Relaxed crystal structures

Li2V(PO4)F2 (Pna21), relaxed in r2SCAN+U:
{"group": "Pna2_1", "cell": {"a": 10.329, "b": 4.659, "c": 8.631}, "sites": [["Li", "4a", 0.6269, 0.9586, 0.435], ["Li", "4a", 0.9177, 0.9669, 0.2411], ["V", "4a", 0.6274, 0.9887, 0.065], ["P", "4a", 0.7139, 0.4087, 0.2485], ["O", "4a", 0.7113, 0.7347, 0.2404], ["O", "4a", 0.5778, 0.2693, 0.2395], ["O", "4a", 0.7832, 0.2619, 0.1101], ["O", "4a", 0.777, 0.301, 0.4002], ["F", "4a", 0.9702, 0.7105, 0.0786], ["F", "4a", 0.9618, 0.735, 0.4137]]}

Li2V(PO4)F2 (P21/c), relaxed in r2SCAN+U:
{"group": "P2_1/n", "cell": {"a": 5.581, "b": 9.079, "c": 8.667, "beta": 88.52}, "sites": [["Li", "4e", 0.3374, 0.5999, 0.0257], ["Li", "4e", 0.8726, 0.389, 0.431], ["V", "4e", 0.366, 0.3472, 0.3054], ["P", "4e", 0.8546, 0.1645, 0.1914], ["O", "4e", 0.0583, 0.2233, 0.2934], ["O", "4e", 0.8634, 0.2343, 0.0301], ["O", "4e", 0.6174, 0.2034, 0.275], ["O", "4e", 0.868, 0.9961, 0.1789], ["F", "4e", 0.1565, 0.4995, 0.3842], ["F", "4e", 0.3625, 0.4031, 0.0873]]}

Li2V(PO4)F2 (P21/m), relaxed in r2SCAN+U:
{"group": "P2_1/m", "cell": {"a": 6.444, "b": 6.338, "c": 6.38, "beta": 106.71}, "sites": [["Li", "4f", 0.6373, 0.5449, 0.3336], ["V", "2e", 0.2914, 0.25, 0.1301], ["P", "2e", 0.7465, 0.25, 0.0077], ["O", "2e", 0.6315, 0.25, 0.1914], ["O", "2e", 0.9881, 0.25, 0.1176], ["O", "4f", 0.3297, 0.5571, 0.1414], ["F", "2e", 0.3752, 0.25, 0.4558], ["F", "2e", 0.2396, 0.25, 0.8086]]}
